Relaxed structures from a DFT study of an O vacancy near the interface of Hf0.5Zr0.5O2/SiO2 on Si(001)

They can include metastable forms and reference structures, such as a clean host or a free molecule. Learned potentials proposed many of the starting structures, and made any amorphous part.

A reaction's end (H5Hf17O129Si122Zr16, charge +1), relaxed in r2SCAN:
289
Lattice="10.8885 0 0 0 10.8885 0 1.0861 -0.355 38.0228" pbc="T T T"
O 2.859 2.744 0.12
O 8.33 8.125 0.156
Si 4.037 3.87 0.285
Si 9.457 9.297 0.253
Si 1.602 1.747 0.427
Si 2.013 7.083 0.39
Si 4.116 9.412 0.419
Si 7.209 6.991 0.481
Si 7.514 1.817 0.578
Si 9.189 3.592 0.603
Si 0.244 8.18 1.538
Si 2.839 0.071 1.619
Si 8.487 0.037 1.718
Si 5.678 2.801 1.655
Si 3.036 5.482 1.717
Si 5.646 8.213 1.737
Si 8.316 5.406 1.785
Si 0.111 2.784 1.855
Si 4.28 1.397 2.982
Si 9.791 6.816 2.991
Si 1.538 9.552 3.001
Si 7.042 9.587 3.05
Si 1.57 4.177 3.072
Si 4.356 6.82 3.125
Si 9.795 1.311 3.194
Si 6.938 4.125 3.155
Si 5.639 0.043 4.386
Si 8.359 2.724 4.438
Si 2.938 2.757 4.38
Si 0.222 5.511 4.438
Si 2.923 8.205 4.384
Si 8.414 8.183 4.371
Si 0.267 -0.033 4.498
Si 5.657 5.484 4.535
Si 1.617 1.389 5.794
Si 6.993 1.38 5.784
Si 4.263 4.097 5.805
Si 9.744 4.109 5.775
Si 1.579 6.862 5.784
Si 7.069 6.852 5.808
Si 9.746 9.514 5.799
Si 4.294 9.557 5.765
Si 8.372 0.013 7.117
Si 0.224 2.745 7.135
Si 5.648 2.744 7.143
Si 2.921 5.487 7.138
Si 5.672 8.206 7.141
Si 2.962 0.032 7.165
Si 8.404 5.464 7.167
Si 0.217 8.175 7.168
Si 4.327 1.391 8.531
Si 9.728 1.375 8.481
Si 1.574 4.129 8.496
Si 7.01 4.096 8.504
Si 4.305 6.823 8.498
Si 9.757 6.821 8.543
Si 1.582 9.542 8.507
Si 7.038 9.562 8.509
Si 11.067 -0.007 9.837
Si 2.967 2.797 9.842
Si 5.705 0.033 9.88
Si 8.358 2.719 9.859
Si 5.659 5.459 9.869
Si 11.112 5.456 9.892
Si 2.962 8.192 9.867
Si 8.379 8.192 9.884
Si 1.576 1.391 11.082
Si 9.698 4.096 11.202
Si 1.598 6.831 11.232
Si 7 6.832 11.23
Si 4.366 9.542 11.214
Si 7.039 1.368 11.296
Si 4.328 4.116 11.281
Si 9.717 9.55 11.277
Si 2.979 0.096 12.415
Si 11.074 2.666 12.441
Si 2.978 5.522 12.621
Si 8.356 5.479 12.578
Si 11.12 8.186 12.592
Si 8.34 -0.028 12.711
Si 5.688 2.737 12.666
Si 5.691 8.184 12.654
Si 1.54 4.048 13.725
Si 1.683 9.616 13.761
Si 4.293 1.32 13.946
Si 9.801 1.335 13.94
Si 9.744 6.828 13.949
Si 7.031 4.135 14.023
Si 4.268 6.913 14.078
Si 7.012 9.492 14.175
Si 2.633 2.521 15.077
Si 10.952 5.195 15.087
Si 0.571 0.192 15.18
Si 8.744 2.991 15.183
Si 3.291 8.774 15.236
Si 5.873 5.755 15.337
Si 5.102 10.407 15.261
Si 8.246 7.853 15.479
O 1.581 1.396 15.642
O 9.858 4.098 15.707
O 7.067 6.771 15.797
H 0.85 5.821 16.175
O 3.069 3.341 16.418
O 8.162 2.223 16.506
O 11.204 10.249 16.582
H 5.371 -0.048 16.664
O 2.495 8.642 16.704
O 5.18 5.35 16.761
O 8.911 8.101 16.978
Si 1.287 9.352 17.541
Si 7.877 2.684 18.02
Si 2.592 3.383 17.958
O 6.456 3.461 18.029
O 10.031 5.911 18.017
O 1.067 3.975 18.089
Si 5.322 4.603 18.17
Si 9.792 7.504 18.206
O 11.229 8.242 18.249
O 9.221 3.468 18.53
O 2.666 1.896 18.569
Si 10.501 4.486 18.642
O 3.818 4.202 18.668
O 1.965 10.247 18.713
O 7.583 1.398 18.931
O 5.942 5.532 19.355
Si 2.056 0.757 19.513
O 9.021 7.726 19.657
O 11.438 1.267 19.897
O 6.704 10.041 20.013
O 10.731 4.719 20.231
Si 7.565 0.52 20.264
O 9.137 0.219 20.595
O 2.922 0.594 20.872
Si 6.364 5.148 20.867
Si 10.434 1.008 21.109
O 7.821 4.526 21.182
Si 9.222 7.972 21.246
Hf 6.025 8.756 21.317
O 5.277 4.1 21.51
O 7.027 1.264 21.592
O 6.35 6.622 21.575
O 10.39 8.948 21.609
Zr 9.745 4.448 21.844
O 3.3 5.732 21.777
O 10.073 2.38 21.977
O 4.176 8.222 21.964
O 9.369 6.574 22.119
O 7.875 8.528 22.074
O 2.782 3.147 22.229
O 1.581 7.647 22.209
Si 3.887 4.312 22.275
O 11.182 0.286 22.365
Si 3.055 7.169 22.449
O 5.492 10.218 22.604
Hf 3.069 1.022 22.779
Zr 0.716 9.199 23.147
O 11.287 4.789 23.239
O 2.626 9.942 23.347
Zr 7.604 6.593 23.369
Hf 6.556 0.889 23.468
O 4.837 1.904 23.524
O 1.59 1.805 23.868
O 6.458 4.968 23.896
Hf 10.429 1.507 24.015
O 8.394 1.94 24.018
O 3.849 4.507 23.953
O 8.872 4.86 24.029
O 3.378 7.182 24.128
O 5.914 7.588 24.143
Hf 1.826 3.812 24.249
Zr 4.511 9.201 24.205
O 11.495 7.796 24.727
O 10.55 10.531 24.73
Zr 10.46 6.007 24.84
O 8.755 7.395 24.869
O 6.361 10.187 24.907
O 3.75 0.329 25.128
Zr 7.527 3.6 25.079
Hf 5.041 5.905 25.059
O 10.918 2.985 25.404
O 6.528 1.713 25.543
O 1.409 5.455 25.554
Zr 4.497 2.253 25.716
O 2.666 3.048 26.002
O 5.585 4.028 26.077
Hf 2.213 7.334 26.059
O 3.777 8.809 26.132
H 8.636 9.55 26.09
O 6.688 6.276 26.392
Zr 7.211 -0.088 26.627
O 3.78 6.032 26.589
O 9.9 6.035 26.814
Hf 8.287 7.54 26.837
O 1.347 9.145 26.841
Hf 10.457 10.229 26.765
O 1.215 0.777 26.869
O 9.115 0.916 26.887
Zr 2.954 10.554 26.926
O 7.992 3.751 26.985
Hf 1.031 2.749 27.277
O 4.38 1.196 27.46
O 6.846 8.995 27.6
O 9.927 8.442 27.69
Zr 6.472 4.942 27.983
O 1.977 7.01 28.111
O 10.294 3.658 28.194
O 7.016 1.103 28.276
Hf 8.716 2.313 28.387
O 2.189 3.936 28.423
Zr 3.405 5.618 28.643
O 8.06 6.219 28.611
O 4.84 3.852 28.687
Hf 9.895 5.578 28.847
O 5.263 6.565 28.868
O 2.688 9.781 28.922
O 10.653 10.457 28.889
Zr 11.677 8.557 28.967
Zr 5.447 1.924 29.268
O 0.982 1.91 29.389
O 7.309 3.443 29.427
Hf 5.811 8.511 29.38
O 5.297 10.532 29.659
O 10.877 6.942 29.924
O 3.655 1.531 30.068
O 9.229 1.815 30.267
Hf 2.355 3.06 30.288
O 7.373 8.308 30.42
O 2.837 5.198 30.49
Zr 10.898 0.517 30.64
Hf 3.521 10.352 30.596
O 9.575 4.581 30.78
O 4.43 8.509 30.923
O 0.887 9.317 30.91
O 5.83 2.505 31.328
Zr 7.894 3.217 31.469
O 1.914 0.814 31.71
O 1.048 3.653 31.762
Si 10.578 4.48 32.045
Si 7.699 8.42 31.998
O 3.515 3.419 32.128
O 7.071 4.941 32.115
O 9.161 7.839 32.228
Hf 11.145 7.901 32.239
O 9.874 0.079 32.338
O 2.385 7.249 32.34
O 7.452 9.95 32.435
Si 4.816 2.608 32.607
Zr 2.528 5.209 32.598
O 11.209 5.845 32.608
O 7.819 1.694 32.696
O 6.494 7.587 32.793
O 3.21 9.838 32.779
Si 8.418 0.235 33.022
O 4.229 1.139 32.987
O 4.725 5.95 33.029
Hf 4.076 7.974 33.013
Si 2.731 0.471 33.095
O 9.749 3.612 33.157
Si 6.379 5.94 33.157
O 5.436 3.331 33.928
O 11.16 8.761 33.986
O 1.915 0.771 34.418
O 2.393 5.255 34.538
O 8.285 0.092 34.642
O 7.207 5.844 34.555
Si 9.982 3.458 34.828
O 3.435 7.649 34.871
O 11.507 2.892 35.139
O 8.77 2.544 35.334
O 9.253 7.494 35.288
O 3.477 2.56 35.394
O 9.655 4.946 35.355
Si 10.731 8.194 35.444
Si 1.952 1.962 35.537
Si 5.109 2.81 35.465
Si 8.49 6.084 35.546
Si 2.445 6.527 35.547
O 6.196 1.58 35.59
Si 7.81 1.265 35.657
O 11.828 7.066 35.798
O 5.444 3.824 36.692
O 10.779 9.284 36.667
O 1.866 1.284 36.999
O 2.867 5.948 36.995
O 7.863 6.027 37.037
O 8.159 0.81 37.15
H 5.848 9.63 37.228
H 10.752 3.646 37.287
O 4.118 7.924 37.957

A reaction's end (H5Hf17O129Si122Zr16, charge +1), relaxed in r2SCAN:
289
Lattice="10.8885 0 0 0 10.8885 0 1.0861 -0.355 38.0228" pbc="T T T"
O 2.86 2.752 0.12
O 8.329 8.131 0.156
Si 9.458 9.303 0.248
Si 4.037 3.878 0.283
Si 1.601 1.758 0.425
Si 2.011 7.087 0.39
Si 4.115 9.416 0.415
Si 7.209 6.996 0.48
Si 7.516 1.826 0.573
Si 9.191 3.601 0.6
Si 0.244 8.186 1.536
Si 2.838 0.077 1.614
Si 8.488 0.044 1.712
Si 5.679 2.808 1.652
Si 3.037 5.489 1.718
Si 5.646 8.219 1.734
Si 8.317 5.412 1.784
Si 0.111 2.793 1.855
Si 4.281 1.403 2.977
Si 9.792 6.822 2.99
Si 1.539 9.558 2.998
Si 7.044 9.594 3.045
Si 1.572 4.183 3.072
Si 4.357 6.826 3.124
Si 9.795 1.316 3.191
Si 6.939 4.13 3.153
Si 5.64 0.049 4.383
Si 8.36 2.729 4.436
Si 2.939 2.762 4.378
Si 0.224 5.517 4.437
Si 2.924 8.211 4.382
Si 8.415 8.189 4.369
Si 0.268 -0.028 4.495
Si 5.659 5.49 4.533
Si 1.619 1.394 5.791
Si 6.995 1.384 5.781
Si 4.266 4.102 5.803
Si 9.746 4.113 5.773
Si 1.582 6.867 5.782
Si 7.071 6.857 5.806
Si 9.748 9.519 5.796
Si 4.297 9.563 5.763
Si 8.374 0.017 7.115
Si 0.226 2.75 7.133
Si 5.651 2.749 7.14
Si 2.924 5.492 7.136
Si 5.674 8.211 7.139
Si 2.964 0.037 7.162
Si 8.406 5.469 7.165
Si 0.219 8.179 7.165
Si 4.331 1.395 8.527
Si 9.731 1.379 8.479
Si 1.578 4.133 8.494
Si 7.014 4.1 8.501
Si 4.308 6.827 8.497
Si 9.76 6.825 8.54
Si 1.585 9.546 8.504
Si 7.042 9.565 8.507
Si 11.071 -0.004 9.835
Si 2.972 2.8 9.839
Si 5.708 0.038 9.876
Si 8.361 2.723 9.857
Si 5.663 5.463 9.867
Si 11.115 5.46 9.889
Si 2.965 8.196 9.865
Si 8.383 8.194 9.882
Si 1.582 1.394 11.078
Si 9.702 4.099 11.199
Si 1.602 6.834 11.229
Si 7.006 6.832 11.23
Si 4.37 9.547 11.211
Si 7.043 1.371 11.294
Si 4.333 4.119 11.28
Si 9.722 9.551 11.275
Si 2.983 0.099 12.414
Si 11.081 2.669 12.435
Si 2.982 5.526 12.618
Si 8.361 5.478 12.581
Si 5.697 8.19 12.649
Si 11.125 8.187 12.591
Si 8.345 -0.027 12.706
Si 5.693 2.74 12.666
Si 1.545 4.051 13.722
Si 1.689 9.615 13.76
Si 4.298 1.323 13.946
Si 9.811 1.334 13.929
Si 7.039 4.131 14.03
Si 9.749 6.828 13.95
Si 4.275 6.918 14.071
Si 7.018 9.495 14.172
Si 2.635 2.523 15.075
Si 10.956 5.193 15.087
Si 0.577 0.191 15.176
Si 8.758 2.982 15.182
Si 3.3 8.778 15.234
Si 5.879 5.76 15.329
Si 5.109 10.411 15.258
Si 8.251 7.856 15.477
O 1.583 1.398 15.637
O 9.866 4.094 15.71
O 7.072 6.774 15.8
H 0.855 5.817 16.175
O 3.06 3.341 16.422
O 8.201 2.19 16.506
O 11.212 10.253 16.583
H 5.379 -0.045 16.662
O 5.17 5.361 16.748
O 2.507 8.652 16.705
O 8.917 8.108 16.977
Si 1.297 9.359 17.541
O 6.434 3.423 17.946
Si 7.871 2.675 18.003
Si 2.584 3.383 17.961
O 10.036 5.921 18.019
O 1.057 3.972 18.098
Si 5.32 4.579 18.137
Si 9.801 7.514 18.204
O 11.24 8.247 18.246
O 9.189 3.494 18.528
O 2.662 1.901 18.582
Si 10.488 4.49 18.639
O 3.819 4.204 18.66
O 1.97 10.251 18.719
O 7.577 1.423 18.956
O 5.991 5.472 19.325
Si 2.06 0.758 19.527
O 9.038 7.742 19.658
O 11.443 1.261 19.919
O 6.694 10.069 20.028
O 10.707 4.712 20.232
Si 7.567 0.54 20.286
O 9.14 0.225 20.604
O 2.931 0.592 20.883
Si 6.336 5.125 20.856
Si 10.437 1.008 21.131
Si 9.225 7.975 21.248
O 7.793 4.57 21.293
Hf 6.001 8.793 21.329
O 5.241 4.086 21.484
O 6.296 6.617 21.536
O 7.043 1.278 21.62
O 10.37 8.959 21.653
O 3.289 5.737 21.777
Zr 9.764 4.438 21.864
O 4.159 8.232 21.932
O 10.081 2.381 21.993
O 9.378 6.576 22.116
O 7.855 8.502 22.065
O 2.768 3.146 22.249
O 1.575 7.648 22.221
Si 3.87 4.317 22.282
O 11.175 0.284 22.39
Si 3.056 7.178 22.451
O 5.466 10.246 22.617
Hf 3.096 1.018 22.793
O 11.279 4.768 23.245
Zr 0.737 9.213 23.16
Zr 7.538 6.512 23.254
O 2.645 9.942 23.368
Hf 6.565 0.904 23.502
O 4.836 1.915 23.534
O 1.598 1.77 23.886
O 6.426 4.926 23.865
O 8.417 1.981 24.021
O 3.838 4.524 23.953
Hf 10.429 1.478 24.064
O 8.845 4.954 24.067
O 3.388 7.2 24.126
O 5.926 7.566 24.102
Zr 4.528 9.208 24.236
Hf 1.833 3.779 24.256
H 8.857 8.526 24.636
O 11.477 7.805 24.738
O 10.493 10.474 24.741
Zr 10.501 6.004 24.841
O 8.725 7.574 24.8
O 6.434 10.164 24.888
O 3.803 0.312 25.147
Zr 7.53 3.612 25.098
Hf 5.05 5.901 25.065
O 10.932 2.997 25.398
O 6.543 1.732 25.527
O 1.423 5.458 25.54
Zr 4.522 2.239 25.754
O 2.676 3.045 25.999
O 5.592 4.039 26.082
Hf 2.22 7.345 26.076
O 3.771 8.804 26.139
O 6.742 6.265 26.355
Zr 7.273 -0.16 26.649
O 3.791 6.045 26.588
O 9.841 6.021 26.743
O 1.216 0.776 26.848
Hf 10.375 10.184 26.813
O 9.176 0.98 26.867
Hf 8.253 7.605 26.937
O 1.332 9.133 26.857
Zr 2.93 10.56 26.936
O 7.996 3.753 27.001
Hf 1.032 2.736 27.282
O 4.351 1.21 27.493
O 6.778 8.957 27.621
O 9.969 8.326 27.756
Zr 6.492 4.943 27.991
O 1.969 6.973 28.11
O 10.314 3.693 28.199
O 7.05 1.084 28.292
Hf 8.729 2.315 28.381
O 2.21 3.907 28.424
Zr 3.423 5.585 28.642
O 8.078 6.234 28.639
O 4.86 3.85 28.673
Hf 9.931 5.621 28.823
O 5.272 6.554 28.867
O 2.705 9.779 28.919
O 10.624 10.428 28.903
Zr 11.709 8.546 28.984
Zr 5.467 1.902 29.271
O 0.984 1.89 29.38
O 7.307 3.443 29.429
Hf 5.776 8.508 29.41
O 5.295 10.538 29.693
O 10.922 6.939 29.976
O 3.664 1.533 30.085
O 9.246 1.83 30.271
Hf 2.352 3.045 30.296
O 7.358 8.313 30.422
O 2.85 5.189 30.489
Zr 10.888 0.517 30.644
Hf 3.505 10.364 30.61
O 9.573 4.609 30.762
O 4.398 8.507 30.936
O 0.92 9.332 30.92
O 5.828 2.517 31.33
Zr 7.895 3.231 31.463
O 1.91 0.833 31.719
O 1.039 3.664 31.75
Si 10.569 4.496 32.029
Si 7.694 8.428 31.999
O 3.503 3.418 32.139
O 7.068 4.951 32.115
O 9.158 7.851 32.222
Hf 11.145 7.9 32.227
O 9.869 0.078 32.34
O 2.379 7.249 32.347
O 7.445 9.957 32.432
Si 4.814 2.614 32.608
Zr 2.518 5.211 32.599
O 11.205 5.848 32.62
O 7.818 1.702 32.686
O 6.49 7.595 32.796
O 3.202 9.849 32.79
Si 8.41 0.242 33.019
O 4.23 1.145 32.996
O 4.72 5.959 33.032
Hf 4.064 7.978 33.026
Si 2.728 0.483 33.103
O 9.74 3.624 33.141
Si 6.373 5.948 33.158
O 5.433 3.341 33.928
O 11.16 8.756 33.982
O 1.91 0.782 34.425
O 2.392 5.255 34.539
O 8.275 0.101 34.639
O 7.198 5.851 34.557
Si 9.975 3.469 34.813
O 3.422 7.653 34.881
O 11.5 2.904 35.131
O 8.764 2.554 35.322
O 9.649 4.954 35.345
O 9.245 7.502 35.288
O 3.472 2.574 35.395
Si 10.727 8.195 35.439
Si 1.946 1.978 35.536
Si 5.104 2.822 35.464
Si 8.484 6.09 35.543
O 6.191 1.591 35.593
Si 2.434 6.526 35.55
Si 7.805 1.276 35.652
O 11.817 7.061 35.803
O 5.441 3.836 36.692
O 10.779 9.287 36.662
O 1.859 1.303 37.001
O 2.859 5.948 36.999
O 7.864 6.03 37.038
O 8.161 0.824 37.145
H 5.847 9.632 37.224
H 10.754 3.656 37.285
O 4.118 7.926 37.956

A reaction's end (H5Hf17O129Si122Zr16, charge +1), relaxed in r2SCAN:
289
Lattice="10.8885 0 0 0 10.8885 0 1.0861 -0.355 38.0228" pbc="T T T"
O 2.863 2.747 0.117
O 8.329 8.125 0.161
Si 4.042 3.872 0.276
Si 9.463 9.291 0.251
Si 1.607 1.749 0.423
Si 2.018 7.074 0.389
Si 4.117 9.408 0.41
Si 7.212 6.986 0.481
Si 7.521 1.818 0.58
Si 9.196 3.595 0.599
Si 0.25 8.176 1.536
Si 2.844 0.071 1.611
Si 8.497 0.037 1.715
Si 5.683 2.805 1.65
Si 3.046 5.482 1.718
Si 5.649 8.214 1.731
Si 8.324 5.406 1.785
Si 0.117 2.787 1.851
Si 4.285 1.4 2.975
Si 9.797 6.817 2.991
Si 1.543 9.554 2.994
Si 7.047 9.59 3.043
Si 1.576 4.18 3.069
Si 4.362 6.824 3.123
Si 9.801 1.314 3.191
Si 6.942 4.128 3.152
Si 5.645 0.048 4.38
Si 8.364 2.728 4.433
Si 2.943 2.761 4.376
Si 0.229 5.515 4.436
Si 2.929 8.21 4.378
Si 8.419 8.188 4.367
Si 0.275 -0.029 4.492
Si 5.664 5.489 4.532
Si 1.623 1.394 5.789
Si 6.997 1.386 5.778
Si 4.269 4.104 5.8
Si 9.748 4.114 5.77
Si 1.585 6.87 5.779
Si 7.075 6.858 5.805
Si 9.752 9.521 5.793
Si 4.3 9.564 5.76
Si 8.38 0.023 7.11
Si 0.23 2.752 7.13
Si 5.653 2.751 7.137
Si 2.929 5.498 7.131
Si 5.677 8.214 7.136
Si 2.968 0.039 7.159
Si 8.41 5.472 7.163
Si 0.224 8.184 7.162
Si 4.333 1.397 8.525
Si 9.733 1.387 8.478
Si 1.581 4.14 8.486
Si 7.014 4.105 8.498
Si 4.311 6.834 8.496
Si 9.764 6.831 8.536
Si 1.588 9.551 8.503
Si 7.047 9.571 8.499
Si 11.073 0.004 9.833
Si 2.973 2.809 9.831
Si 5.715 0.042 9.871
Si 8.361 2.732 9.855
Si 5.667 5.47 9.865
Si 11.122 5.468 9.882
Si 2.969 8.204 9.866
Si 8.386 8.205 9.874
Si 1.58 1.409 11.072
Si 9.703 4.116 11.191
Si 1.603 6.842 11.227
Si 7.011 6.846 11.223
Si 4.38 9.554 11.21
Si 7.043 1.378 11.291
Si 4.333 4.125 11.273
Si 9.72 9.561 11.271
Si 2.998 0.123 12.397
Si 11.07 2.683 12.428
Si 2.984 5.53 12.613
Si 8.374 5.505 12.574
Si 11.124 8.199 12.585
Si 8.343 -0.018 12.707
Si 5.693 2.75 12.659
Si 5.705 8.191 12.653
Si 1.531 4.066 13.711
Si 1.7 9.634 13.724
Si 4.295 1.344 13.949
Si 9.8 1.354 13.931
Si 7.049 4.15 14.003
Si 9.751 6.854 13.966
Si 4.287 6.905 14.073
Si 7.019 9.505 14.179
Si 0.582 0.206 15.138
Si 2.622 2.546 15.068
Si 10.954 5.209 15.09
Si 8.745 3.01 15.184
Si 3.303 8.773 15.19
Si 5.101 10.418 15.25
Si 5.9 5.748 15.337
Si 8.249 7.875 15.507
O 1.584 1.406 15.635
O 9.859 4.113 15.709
O 7.073 6.785 15.807
H 0.846 5.825 16.189
O 3.026 3.416 16.392
O 8.137 2.267 16.511
O 11.189 10.224 16.512
O 2.488 8.61 16.643
H 5.359 -0.052 16.66
O 5.249 5.281 16.761
O 8.886 8.123 17.026
Si 1.286 9.339 17.462
Si 2.577 3.437 17.939
Si 7.902 2.683 18.046
O 1.068 4.046 18.125
O 10.005 5.947 18.076
O 6.452 3.402 18.151
Si 5.345 4.583 18.197
Si 9.799 7.544 18.24
O 11.25 8.249 18.218
O 2.624 1.927 18.489
O 9.229 3.499 18.534
O 1.974 10.262 18.599
O 3.823 4.212 18.665
Si 10.493 4.524 18.686
O 7.732 1.361 18.941
Si 2.034 0.761 19.402
O 5.948 5.551 19.362
O 9.12 7.832 19.728
O 11.41 1.24 19.831
O 6.735 10.096 20.095
Si 7.606 0.57 20.321
O 10.698 4.721 20.28
O 2.941 0.578 20.731
O 9.147 0.255 20.793
Si 6.34 5.181 20.888
Si 10.52 1.018 21.143
O 7.793 4.565 21.222
Si 9.25 8.001 21.333
Hf 6.039 8.786 21.362
O 5.234 4.135 21.503
O 6.958 1.393 21.559
O 6.288 6.653 21.605
O 3.247 5.805 21.71
Zr 9.716 4.434 21.898
O 10.301 9.034 21.878
O 10.177 2.377 22.016
O 4.16 8.32 21.994
O 2.741 3.201 22.131
O 9.384 6.582 22.146
O 7.863 8.5 22.116
Si 3.826 4.381 22.223
O 1.612 7.836 22.218
O 11.466 0.329 22.292
Si 3.042 7.224 22.432
Hf 2.817 1.122 22.606
O 5.718 10.12 22.821
O 11.256 4.839 23.24
Zr 0.745 9.303 23.283
Hf 6.567 0.994 23.436
Zr 7.584 6.625 23.395
O 2.701 10.161 23.616
O 4.553 1.637 23.653
O 1.509 1.921 23.88
O 8.422 2.235 23.935
O 3.822 4.542 23.893
O 6.406 5.011 23.885
O 8.829 4.977 24.043
Hf 10.387 1.617 24.134
O 3.354 7.159 24.092
Zr 4.437 9.139 24.212
Hf 1.812 3.892 24.287
O 5.916 7.648 24.261
H 8.113 9.709 24.312
O 7.655 10.518 24.575
Zr 10.419 6.08 24.829
O 11.479 7.869 24.783
O 10.573 10.609 24.784
O 8.717 7.536 24.859
Zr 7.512 3.702 25.112
Hf 5.006 5.918 25.087
O 6.543 1.805 25.406
O 10.926 3.103 25.414
O 1.361 5.488 25.543
O 4.973 10.619 25.578
Zr 4.517 2.273 25.74
O 2.672 3.053 25.964
O 5.516 4.014 26.066
O 3.628 8.675 26.114
Hf 2.114 7.307 26.164
O 6.716 6.195 26.38
Zr 6.916 -0.208 26.594
O 3.726 6.009 26.599
O 9.836 6.034 26.749
O 1.629 0.724 26.788
Hf 8.272 7.622 26.857
Hf 10.412 10.232 26.855
O 9.914 1.318 27.04
O 7.989 3.739 27.026
O 1.312 9.124 26.989
Zr 3.133 10.406 27.129
Hf 0.998 2.608 27.266
O 4.402 1.276 27.486
O 6.623 8.871 27.533
O 9.93 8.306 27.81
Zr 6.519 4.949 28.041
O 7.201 1.093 28.099
O 1.876 6.877 28.173
O 10.376 3.781 28.273
Hf 8.861 2.373 28.403
O 2.237 3.778 28.401
Zr 3.385 5.488 28.623
O 4.891 3.815 28.686
O 8.061 6.217 28.657
Hf 9.943 5.684 28.83
O 5.228 6.508 28.899
O 10.642 10.399 28.942
Zr 11.664 8.534 29.044
O 2.747 9.703 29.013
Zr 5.55 1.904 29.225
O 0.979 1.82 29.388
O 7.307 3.386 29.45
Hf 5.812 8.423 29.41
O 5.342 10.499 29.564
O 3.745 1.508 30.068
O 10.891 6.959 30.078
O 9.254 1.813 30.308
Hf 2.357 2.969 30.291
O 7.407 8.29 30.418
O 2.823 5.116 30.476
Zr 10.896 0.482 30.692
Hf 3.621 10.373 30.651
O 9.565 4.605 30.781
O 4.499 8.534 30.978
O 11.765 9.326 30.976
O 5.849 2.474 31.319
Zr 7.909 3.202 31.479
O 1.955 0.821 31.703
O 1.038 3.608 31.745
Si 10.578 4.457 32.028
Si 7.703 8.408 32.006
O 3.516 3.374 32.138
O 7.066 4.925 32.116
Hf 11.141 7.852 32.24
O 2.407 7.21 32.319
O 9.156 7.83 32.276
O 9.871 0.079 32.39
O 7.446 9.943 32.424
Si 4.835 2.578 32.595
Zr 2.526 5.167 32.59
O 11.231 5.796 32.636
O 7.804 1.683 32.72
O 6.497 7.571 32.795
O 3.21 9.82 32.789
Si 8.4 0.224 33.042
O 4.259 1.096 32.969
O 4.73 5.93 33.04
Hf 4.07 7.94 33.039
Si 2.745 0.456 33.103
O 9.744 3.59 33.145
Si 6.385 5.924 33.16
O 5.444 3.303 33.921
O 11.187 8.717 33.998
O 1.923 0.764 34.417
O 2.404 5.23 34.535
O 7.206 5.829 34.561
O 8.251 0.062 34.659
Si 9.977 3.439 34.814
O 3.418 7.629 34.888
O 11.505 2.88 35.132
O 8.775 2.516 35.33
O 9.648 4.923 35.349
O 9.257 7.476 35.301
O 3.479 2.552 35.387
Si 1.953 1.959 35.533
Si 5.11 2.804 35.461
Si 8.491 6.066 35.548
Si 10.741 8.164 35.45
O 6.19 1.572 35.61
Si 2.438 6.493 35.554
Si 7.803 1.25 35.665
O 11.821 7.022 35.825
O 5.441 3.827 36.683
O 10.793 9.265 36.667
O 1.869 1.284 36.998
O 2.876 5.922 37.003
O 7.869 6.011 37.042
O 8.16 0.803 37.159
H 5.848 9.622 37.218
H 10.759 3.65 37.284
O 4.118 7.918 37.952
